Relaxed structures from a DFT study of Ti on Si's site at the Si core of the Frank partial of vacancy type in SiC (P63mc)

They can include metastable forms and reference structures, such as a clean host or a free molecule. Learned potentials proposed many of the starting structures, and made any amorphous part.

The defect in the dipole's cell (C360Si359Ti), relaxed in r2SCAN:
720
Lattice="15.9459 -19.0004 0.0069 16.0182 19.0004 0.1043 0 0 12.3107" pbc="T T T"
C 15.936 -9.072 0.032
Si 19.473 -8.436 0.049
C 21.252 -8.998 0.051
C 14.197 -6.486 0.051
C 19.481 -6.548 0.071
Si 15.982 -5.929 0.069
Si 21.236 -5.869 0.074
C 16.031 -4.059 0.105
C 21.251 -4.002 0.093
C 10.711 -3.705 0.068
Si 17.794 -3.438 0.11
Si 12.55 -3.335 0.104
C 8.989 2.863 0.12
Si 21.245 3.996 0.148
C 10.689 5.602 0.117
Si 7.117 5.744 0.067
C 16.01 5.929 0.124
C 21.274 5.855 0.106
Si 12.457 6.372 0.12
Si 17.77 6.571 0.115
C 7.126 7.652 0.065
C 12.468 8.25 0.097
C 17.769 8.463 0.091
Si 10.66 8.678 0.087
Si 15.992 9.076 0.091
C 10.664 10.56 0.065
C 17.872 -1.565 0.15
C 12.693 -1.51 0.187
Si 10.982 -0.87 0.236
Si 16.133 -0.935 0.161
Si 21.345 -0.917 0.151
C 16.126 0.93 0.193
Si 14.39 1.55 0.208
Si 19.524 1.551 0.225
C 14.294 3.409 0.163
C 19.49 3.423 0.157
Si 10.734 3.744 0.155
Si 16.032 4.056 0.153
C 11.044 0.918 0.295
C 21.251 0.911 0.312
Si 9.224 1.024 0.399
Si 6.356 0.232 1.224
C 4.494 -0.357 1.346
C 25.266 0.456 1.329
C 8 -3.314 1.406
C 2.63 -2.902 1.445
Si 4.458 -2.305 1.418
Si 0.796 0.322 1.43
C 16.783 -16.754 1.47
C 18.617 -14.201 1.52
C 13.232 -14.035 1.501
Si 15.031 -13.487 1.513
Si 20.405 -13.519 1.548
C 15.041 -11.568 1.543
C 9.728 -11.087 1.521
Si 13.286 -10.818 1.537
C 7.945 -8.381 1.501
Si 11.515 -8.142 1.539
C 6.166 -5.671 1.476
Si 7.971 -5.22 1.462
Si 24.225 -1.106 1.529
C 30.912 -0.311 1.548
Si 27.199 0.523 1.483
C 6.349 2.285 1.48
Si 2.664 2.877 1.47
C 20.401 -11.589 1.574
Si 18.607 -10.997 1.562
C 18.598 -9.097 1.581
C 13.266 -8.926 1.556
C 23.925 -8.75 1.6
Si 16.83 -8.457 1.577
Si 22.119 -8.308 1.595
C 16.844 -6.567 1.604
C 22.119 -6.439 1.609
C 11.521 -6.261 1.557
Si 18.61 -5.938 1.614
Si 13.34 -5.83 1.592
Si 23.867 -5.713 1.599
C 18.646 -4.065 1.642
C 13.399 -3.981 1.639
C 23.845 -3.893 1.595
Si 15.183 -3.417 1.65
Si 20.395 -3.407 1.642
Si 9.818 -3.009 1.61
Si 25.499 -2.978 1.589
C 29.124 -2.958 1.579
C 27.364 2.524 1.56
Si 29.186 3.026 1.575
Si 8.038 3.306 1.633
Si 23.876 3.81 1.573
C 8.029 5.216 1.619
C 23.931 5.655 1.589
Si 25.751 6.019 1.606
Si 9.777 6.095 1.647
Si 20.413 6.512 1.643
C 9.797 7.978 1.629
Si 7.982 8.371 1.606
C 15.124 8.42 1.635
C 20.417 8.394 1.621
Si 23.993 8.731 1.609
Si 13.329 8.938 1.632
Si 18.655 9.078 1.625
C 13.32 10.837 1.609
C 18.643 10.976 1.607
Si 11.511 11.295 1.602
Si 22.203 11.42 1.602
Si 16.859 11.631 1.605
C 11.499 13.21 1.589
C 16.844 13.553 1.584
Si 13.225 14.076 1.586
Si 18.64 14.173 1.577
Si 14.98 16.747 1.56
C 15.278 -1.553 1.698
C 20.486 -1.546 1.685
Si 13.551 -0.915 1.725
Si 18.728 -0.938 1.695
Si 16.955 1.562 1.734
C 11.68 3.32 1.706
C 16.894 3.438 1.696
C 22.093 3.361 1.686
Si 13.41 3.988 1.697
Si 18.639 4.057 1.691
C 13.372 5.839 1.663
C 18.64 5.932 1.658
Si 15.125 6.535 1.658
C 9.951 -1.178 1.805
C 13.569 0.926 1.757
C 18.689 0.927 1.755
Si 11.829 1.506 1.809
Si 22.166 1.514 1.872
C 8.766 -0.068 2.047
C 7.283 -0.558 2.611
Si 24.484 1.274 2.821
Si 7.182 -2.508 2.9
Si 3.569 0.305 2.919
C 14.04 -16.692 3.006
Si 15.873 -16.098 3.014
C 15.912 -14.173 3.048
Si 12.38 -13.295 3.045
Si 8.848 -7.844 3.04
C 8.834 -5.945 3.019
Si 5.314 -4.945 3.007
C 5.347 -3.002 2.968
C 1.724 -0.326 2.958
C 3.586 2.237 3
Si 5.404 2.908 3.027
Si 17.712 -13.557 3.063
C 17.716 -11.637 3.094
C 12.382 -11.38 3.071
Si 15.942 -10.969 3.087
Si 21.264 -10.887 3.122
Si 10.637 -10.562 3.062
C 15.936 -9.073 3.109
C 21.252 -8.998 3.129
C 10.601 -8.671 3.072
Si 14.179 -8.364 3.102
Si 19.473 -8.436 3.126
Si 24.799 -8.044 3.14
C 14.197 -6.486 3.128
C 19.482 -6.548 3.149
C 24.801 -6.173 3.137
Si 15.982 -5.929 3.146
Si 10.662 -5.568 3.095
Si 26.523 -5.272 3.133
C 10.711 -3.705 3.145
Si 22.992 -3.319 3.133
C 26.494 -3.34 3.127
Si 28.164 -2.343 3.102
C 23.155 -1.423 3.104
C 28.065 -0.271 3.051
Si 29.968 0.354 3.076
C 24.696 3.094 3.088
Si 26.543 3.327 3.111
C 5.382 4.87 3.08
C 26.599 5.251 3.137
Si 7.117 5.744 3.144
Si 23.072 6.335 3.138
C 7.126 7.652 3.142
C 23.075 8.21 3.145
C 10.664 10.559 3.143
C 21.305 10.85 3.143
C 15.976 10.978 3.148
Si 14.177 11.546 3.144
Si 19.539 11.588 3.141
C 14.152 13.484 3.127
C 19.53 13.507 3.12
Si 15.932 14.183 3.12
C 15.909 16.112 3.101
Si 17.732 16.749 3.087
Si 21.237 -5.868 3.151
C 16.031 -4.059 3.183
C 21.254 -4.001 3.171
Si 17.794 -3.438 3.188
Si 12.55 -3.335 3.182
C 17.871 -1.566 3.229
Si 16.132 -0.935 3.24
Si 21.359 -0.914 3.226
C 8.989 2.863 3.198
C 14.294 3.409 3.241
C 19.492 3.422 3.233
Si 10.734 3.744 3.232
Si 21.247 3.992 3.221
Si 16.031 4.056 3.231
C 10.689 5.602 3.195
C 16.01 5.929 3.201
C 21.274 5.853 3.182
Si 12.457 6.372 3.197
Si 17.769 6.571 3.193
C 12.468 8.25 3.175
C 17.768 8.463 3.168
Si 10.66 8.678 3.165
Si 21.32 8.96 3.155
Si 15.992 9.076 3.169
C 12.693 -1.51 3.265
Si 10.982 -0.87 3.314
C 16.123 0.929 3.273
Si 14.389 1.55 3.287
Si 19.539 1.551 3.299
C 11.044 0.918 3.373
C 21.279 0.917 3.377
Si 9.224 1.024 3.477
Si 6.356 0.232 4.302
C 4.495 -0.357 4.424
C 25.258 0.46 4.412
C 16.781 -16.754 4.548
Si 7.971 -5.22 4.54
C 8 -3.314 4.484
C 2.631 -2.902 4.523
Si 4.459 -2.305 4.496
Si 0.791 0.322 4.505
Si 2.663 2.877 4.548
C 18.616 -14.201 4.598
C 13.231 -14.037 4.579
Si 15.03 -13.488 4.591
Si 20.405 -13.52 4.626
C 15.041 -11.569 4.62
C 9.729 -11.094 4.596
Si 18.607 -10.997 4.639
Si 13.285 -10.82 4.614
C 13.266 -8.928 4.633
C 7.946 -8.381 4.578
Si 11.515 -8.142 4.616
C 11.521 -6.261 4.634
C 6.166 -5.671 4.554
C 29.113 -2.939 4.646
Si 24.228 -1.106 4.61
C 30.895 -0.309 4.619
Si 27.186 0.532 4.557
C 6.349 2.285 4.558
C 27.363 2.522 4.641
Si 23.875 3.803 4.649
Si 14.975 16.751 4.634
C 20.401 -11.59 4.652
C 18.598 -9.097 4.659
C 23.925 -8.751 4.677
Si 16.83 -8.457 4.655
Si 22.119 -8.308 4.673
C 16.845 -6.568 4.682
C 22.119 -6.44 4.687
Si 18.611 -5.938 4.691
Si 13.34 -5.83 4.669
Si 23.867 -5.715 4.676
C 18.647 -4.065 4.72
C 13.399 -3.981 4.716
C 23.845 -3.894 4.672
Si 15.183 -3.417 4.728
Si 20.397 -3.406 4.718
Si 9.818 -3.009 4.688
Si 25.499 -2.979 4.669
Si 29.186 3.026 4.654
Si 8.038 3.306 4.71
C 8.029 5.216 4.696
C 23.931 5.651 4.663
C 13.372 5.839 4.741
C 18.64 5.932 4.735
Si 25.752 6.008 4.679
Si 9.777 6.094 4.725
Si 15.125 6.534 4.736
Si 20.413 6.512 4.719
C 9.797 7.978 4.706
Si 7.982 8.371 4.683
C 15.124 8.42 4.712
C 20.417 8.394 4.698
Si 23.993 8.729 4.685
Si 13.329 8.937 4.709
Si 18.655 9.078 4.703
C 13.32 10.836 4.686
C 18.643 10.976 4.684
Si 11.512 11.294 4.679
Si 22.203 11.419 4.679
Si 16.859 11.631 4.682
C 11.498 13.21 4.666
C 16.845 13.552 4.662
Si 13.221 14.081 4.659
Si 18.641 14.173 4.655
C 15.277 -1.553 4.776
C 20.491 -1.544 4.759
Si 13.551 -0.915 4.803
Si 18.731 -0.938 4.77
C 13.569 0.926 4.836
C 18.696 0.927 4.828
Si 16.959 1.562 4.809
C 11.68 3.32 4.784
C 16.895 3.438 4.773
C 22.09 3.362 4.765
Si 13.41 3.988 4.775
Si 18.64 4.056 4.767
C 9.951 -1.179 4.882
Si 11.829 1.506 4.887
Si 22.165 1.517 4.955
C 8.766 -0.068 5.124
C 7.283 -0.558 5.689
Si 24.473 1.277 5.895
C 5.347 -3.002 6.046
Si 7.182 -2.508 5.978
C 1.721 -0.326 6.032
Si 3.567 0.305 5.995
C 14.038 -16.693 6.085
Si 15.871 -16.099 6.093
C 15.911 -14.173 6.126
Si 17.711 -13.557 6.14
Si 12.38 -13.295 6.123
C 12.382 -11.381 6.149
Si 10.636 -10.562 6.137
C 10.601 -8.672 6.148
Si 8.848 -7.844 6.117
C 8.834 -5.945 6.096
Si 5.314 -4.945 6.085
C 28.059 -0.271 6.116
C 3.586 2.237 6.078
Si 5.404 2.907 6.105
C 17.716 -11.638 6.171
Si 15.942 -10.969 6.165
Si 21.264 -10.887 6.199
C 15.936 -9.074 6.186
C 21.252 -8.999 6.207
Si 14.179 -8.364 6.178
Si 19.473 -8.436 6.204
Si 24.799 -8.046 6.217
C 14.197 -6.486 6.205
C 19.481 -6.548 6.227
C 24.802 -6.175 6.213
Si 15.983 -5.929 6.224
Si 21.236 -5.868 6.229
Si 10.662 -5.568 6.173
Si 26.523 -5.273 6.212
C 21.253 -4.002 6.248
C 10.71 -3.705 6.223
Si 22.991 -3.321 6.21
C 26.494 -3.341 6.205
Si 28.162 -2.342 6.18
C 23.153 -1.424 6.181
Si 29.962 0.354 6.154
C 24.694 3.095 6.166
Si 26.539 3.328 6.19
C 5.382 4.87 6.158
C 26.598 5.251 6.214
Si 7.117 5.744 6.222
Si 23.071 6.337 6.213
C 7.127 7.652 6.22
C 23.075 8.21 6.222
C 17.769 8.463 6.246
Si 10.66 8.678 6.242
Si 21.32 8.96 6.232
Si 15.992 9.076 6.246
C 10.664 10.559 6.22
C 21.304 10.85 6.221
C 15.976 10.978 6.225
Si 14.176 11.546 6.22
Si 19.539 11.587 6.219
C 14.152 13.485 6.199
C 19.53 13.507 6.198
Si 15.931 14.183 6.196
C 15.907 16.113 6.174
Si 17.73 16.749 6.163
C 16.031 -4.059 6.26
Si 17.795 -3.438 6.265
Si 12.55 -3.335 6.26
C 17.873 -1.565 6.305
C 12.692 -1.51 6.343
Si 16.133 -0.935 6.316
Si 21.358 -0.915 6.303
C 16.128 0.93 6.35
C 8.989 2.863 6.276
C 14.295 3.409 6.319
C 19.49 3.423 6.309
Si 10.734 3.744 6.31
Si 21.244 3.997 6.297
Si 16.032 4.056 6.309
C 10.689 5.602 6.272
C 16.011 5.929 6.279
C 21.273 5.856 6.258
Si 12.458 6.372 6.275
Si 17.77 6.571 6.27
C 12.468 8.25 6.253
Si 10.981 -0.87 6.392
Si 14.391 1.55 6.364
Si 19.538 1.552 6.375
C 11.044 0.918 6.451
C 21.274 0.916 6.455
Si 9.224 1.024 6.554
Si 6.356 0.232 7.379
C 4.494 -0.357 7.501
C 25.249 0.457 7.484
C 16.781 -16.754 7.626
C 6.166 -5.671 7.632
Si 7.971 -5.22 7.617
C 7.999 -3.314 7.562
C 2.63 -2.902 7.6
Si 4.458 -2.305 7.573
Si 0.792 0.322 7.581
Si 27.177 0.526 7.632
C 6.349 2.285 7.635
Si 2.663 2.877 7.625
C 18.616 -14.201 7.675
C 13.229 -14.037 7.658
Si 15.029 -13.488 7.669
Si 20.405 -13.52 7.703
C 15.041 -11.569 7.698
C 20.401 -11.59 7.729
C 9.728 -11.088 7.672
Si 18.607 -10.998 7.717
Si 13.285 -10.819 7.692
C 18.598 -9.098 7.736
C 13.266 -8.927 7.71
Si 16.83 -8.457 7.732
C 7.945 -8.381 7.656
Si 11.515 -8.143 7.694
C 11.521 -6.261 7.712
Si 13.34 -5.83 7.747
C 23.846 -3.899 7.748
Si 25.498 -2.98 7.747
C 29.119 -2.956 7.716
Si 24.222 -1.11 7.688
C 30.899 -0.31 7.692
C 27.359 2.522 7.723
Si 29.183 3.025 7.734
Si 23.869 3.813 7.723
C 23.929 5.657 7.738
C 11.498 13.209 7.744
C 16.844 13.553 7.738
Si 13.223 14.076 7.733
Si 18.64 14.173 7.732
Si 14.976 16.748 7.709
C 23.925 -8.75 7.756
Si 22.118 -8.309 7.75
C 16.845 -6.567 7.759
C 22.118 -6.441 7.764
Si 18.61 -5.938 7.769
Si 23.868 -5.718 7.753
C 18.646 -4.065 7.797
C 13.399 -3.981 7.794
Si 15.183 -3.417 7.805
Si 20.396 -3.406 7.795
Si 9.818 -3.009 7.765
C 20.487 -1.544 7.835
Si 18.73 -0.938 7.848
Si 8.038 3.306 7.788
C 22.084 3.37 7.839
Si 18.641 4.056 7.845
C 8.028 5.216 7.774
C 13.372 5.839 7.819
C 18.641 5.932 7.813
Si 25.75 6.017 7.753
Si 9.777 6.095 7.803
Si 15.125 6.534 7.814
Si 20.414 6.512 7.797
C 9.797 7.978 7.784
Si 7.982 8.371 7.761
C 15.124 8.42 7.79
C 20.417 8.394 7.776
Si 23.993 8.731 7.762
Si 13.329 8.938 7.787
Si 18.655 9.078 7.78
C 13.32 10.837 7.763
C 18.642 10.976 7.762
Si 11.511 11.294 7.757
Si 22.202 11.419 7.757
Si 16.859 11.631 7.759
C 15.278 -1.553 7.853
Si 13.551 -0.915 7.88
C 13.569 0.926 7.912
C 18.701 0.928 7.908
Si 16.961 1.562 7.889
C 11.68 3.32 7.861
C 16.896 3.438 7.851
Si 13.411 3.988 7.852
C 9.951 -1.179 7.96
Si 11.829 1.506 7.964
Si 22.16 1.525 8.024
C 8.765 -0.068 8.202
C 7.283 -0.558 8.767
Si 24.439 1.296 8.933
C 5.347 -3.002 9.123
Si 7.181 -2.508 9.056
C 1.721 -0.326 9.11
Si 3.567 0.305 9.073
C 14.034 -16.694 9.164
Si 15.87 -16.099 9.171
C 15.912 -14.173 9.203
Si 17.712 -13.557 9.218
Si 12.38 -13.289 9.201
C 17.717 -11.637 9.248
C 12.383 -11.376 9.227
Si 15.943 -10.967 9.242
Si 10.636 -10.562 9.215
C 10.601 -8.671 9.226
Si 8.847 -7.844 9.195
C 8.834 -5.945 9.174
Si 5.314 -4.945 9.163
Si 28.175 -2.355 9.249
C 23.137 -1.447 9.247
C 28.095 -0.338 9.151
Si 29.965 0.345 9.233
C 3.585 2.237 9.155
Si 5.403 2.907 9.182
C 24.688 3.106 9.234
C 5.382 4.87 9.235
Si 17.73 16.749 9.24
Si 21.264 -10.887 9.277
C 15.936 -9.072 9.263
C 21.252 -8.998 9.285
Si 14.179 -8.363 9.256
Si 19.473 -8.437 9.282
Si 24.799 -8.044 9.296
C 14.197 -6.486 9.283
C 19.48 -6.549 9.304
C 24.801 -6.173 9.293
Si 15.982 -5.929 9.301
Si 21.235 -5.871 9.306
Si 10.662 -5.568 9.25
Si 26.523 -5.272 9.29
C 16.031 -4.059 9.338
C 21.25 -4.006 9.326
C 10.71 -3.705 9.301
Si 17.794 -3.438 9.342
Si 12.55 -3.335 9.337
Si 22.987 -3.331 9.283
C 26.496 -3.34 9.283
Si 26.531 3.355 9.264
C 26.594 5.271 9.285
C 10.689 5.602 9.35
Si 7.117 5.744 9.3
C 21.275 5.856 9.339
Si 23.073 6.337 9.292
Si 17.77 6.571 9.348
C 7.126 7.652 9.298
C 23.076 8.211 9.3
C 12.468 8.25 9.33
C 17.769 8.463 9.324
Si 10.66 8.678 9.32
Si 21.321 8.96 9.311
Si 15.992 9.076 9.324
C 10.664 10.559 9.298
C 21.304 10.85 9.299
C 15.976 10.978 9.303
Si 14.176 11.547 9.298
Si 19.539 11.588 9.297
C 14.151 13.486 9.278
C 19.53 13.507 9.275
Si 15.931 14.183 9.274
C 15.907 16.112 9.252
C 17.872 -1.565 9.382
C 12.693 -1.51 9.42
Si 16.132 -0.935 9.394
Si 21.355 -0.918 9.38
C 16.126 0.93 9.426
Si 14.39 1.55 9.441
C 8.989 2.863 9.353
C 14.294 3.409 9.396
C 19.493 3.422 9.39
Si 10.734 3.744 9.388
Si 21.246 3.996 9.377
Si 16.032 4.056 9.386
C 16.011 5.929 9.357
Si 12.458 6.372 9.353
Si 10.981 -0.87 9.469
C 11.044 0.918 9.528
C 21.293 0.917 9.543
Si 19.546 1.552 9.458
Si 9.224 1.024 9.632
Si 6.355 0.232 10.457
C 25.076 0.482 10.521
C 7.999 -3.314 10.639
C 4.493 -0.357 10.578
C 16.781 -16.755 10.703
C 13.24 -14.021 10.735
Si 15.035 -13.481 10.747
C 7.945 -8.381 10.734
C 6.166 -5.671 10.709
Si 7.971 -5.22 10.695
C 2.63 -2.902 10.678
Si 4.458 -2.305 10.651
Si 0.792 0.321 10.659
Ti 27.13 0.535 10.734
C 6.349 2.285 10.713
Si 2.663 2.877 10.703
C 18.616 -14.201 10.753
Si 20.405 -13.52 10.781
C 15.044 -11.564 10.776
C 20.401 -11.59 10.807
C 9.729 -11.087 10.751
Si 18.607 -10.998 10.795
Si 13.287 -10.816 10.769
C 18.598 -9.098 10.814
C 13.266 -8.925 10.788
C 23.925 -8.75 10.833
Si 16.83 -8.457 10.81
Si 22.119 -8.308 10.828
Si 11.515 -8.142 10.771
C 16.844 -6.567 10.837
C 22.119 -6.439 10.843
C 11.52 -6.261 10.79
Si 18.61 -5.938 10.846
Si 13.34 -5.83 10.825
Si 23.868 -5.712 10.833
C 23.846 -3.888 10.829
Si 9.818 -3.009 10.843
Si 25.503 -2.969 10.825
C 29.119 -2.948 10.802
Si 24.179 -1.115 10.758
C 30.901 -0.315 10.773
C 27.352 2.635 10.803
Si 29.185 3.041 10.812
Si 23.877 3.808 10.804
C 23.93 5.654 10.819
Si 25.751 6.017 10.836
Si 7.982 8.371 10.839
Si 23.993 8.731 10.841
C 13.32 10.837 10.841
C 18.642 10.976 10.839
Si 11.512 11.295 10.835
Si 22.202 11.42 10.835
Si 16.859 11.631 10.837
C 11.499 13.21 10.822
C 16.843 13.553 10.817
Si 13.223 14.08 10.815
Si 18.64 14.173 10.81
Si 14.977 16.746 10.789
C 18.645 -4.065 10.875
C 13.399 -3.981 10.871
Si 15.183 -3.417 10.883
Si 20.395 -3.408 10.873
C 15.278 -1.553 10.931
C 20.486 -1.546 10.913
Si 18.728 -0.938 10.925
Si 8.038 3.306 10.866
C 11.68 3.32 10.939
C 16.895 3.438 10.929
C 22.089 3.366 10.923
Si 13.41 3.988 10.93
Si 18.64 4.057 10.924
C 8.028 5.216 10.852
C 13.372 5.839 10.896
C 18.641 5.932 10.891
Si 9.777 6.095 10.88
Si 15.125 6.535 10.891
Si 20.414 6.512 10.876
C 9.797 7.978 10.862
C 15.124 8.42 10.868
C 20.417 8.394 10.854
Si 13.329 8.938 10.865
Si 18.655 9.078 10.858
C 9.951 -1.179 11.038
Si 13.551 -0.915 10.957
C 13.569 0.926 10.99
C 18.694 0.927 10.982
Si 11.829 1.506 11.042
Si 16.957 1.562 10.963
Si 22.143 1.528 11.142
C 8.765 -0.068 11.28
C 7.283 -0.558 11.844
Si 7.181 -2.508 12.133
Si 24.442 1.298 12.087
C 14.036 -16.697 12.238
Si 15.871 -16.1 12.247
Si 5.314 -4.945 12.24
C 5.347 -3.002 12.201
C 1.722 -0.326 12.189
Si 3.567 0.305 12.151
C 3.586 2.237 12.233
C 15.913 -14.173 12.281
Si 17.712 -13.557 12.296
Si 12.383 -13.286 12.279
C 17.717 -11.637 12.327
C 12.385 -11.374 12.304
Si 15.943 -10.967 12.321
Si 10.637 -10.561 12.294
C 10.601 -8.671 12.304
Si 14.179 -8.363 12.334
Si 8.847 -7.844 12.273
C 8.834 -5.945 12.252
Si 10.662 -5.568 12.328
C 23.139 -1.424 12.341
C 28.128 -0.349 12.342
Si 29.974 0.336 12.317
Si 5.404 2.907 12.26
C 24.702 3.111 12.322
Si 26.54 3.364 12.35
C 5.382 4.87 12.313
C 15.908 16.112 12.332
Si 17.73 16.749 12.319
Si 21.264 -10.887 12.354
Si 24.799 -8.043 12.373
C 24.802 -6.172 12.37
Si 26.524 -5.27 12.367
Si 22.987 -3.32 12.368
C 26.5 -3.338 12.361
Si 28.183 -2.353 12.352
C 26.598 5.277 12.38
Si 23.073 6.336 12.371
C 23.076 8.21 12.378
Si 21.321 8.96 12.389
C 21.304 10.85 12.376
C 15.976 10.978 12.38
Si 14.176 11.547 12.376
Si 19.539 11.588 12.374
C 14.151 13.486 12.358
C 19.53 13.507 12.353
Si 15.931 14.183 12.353
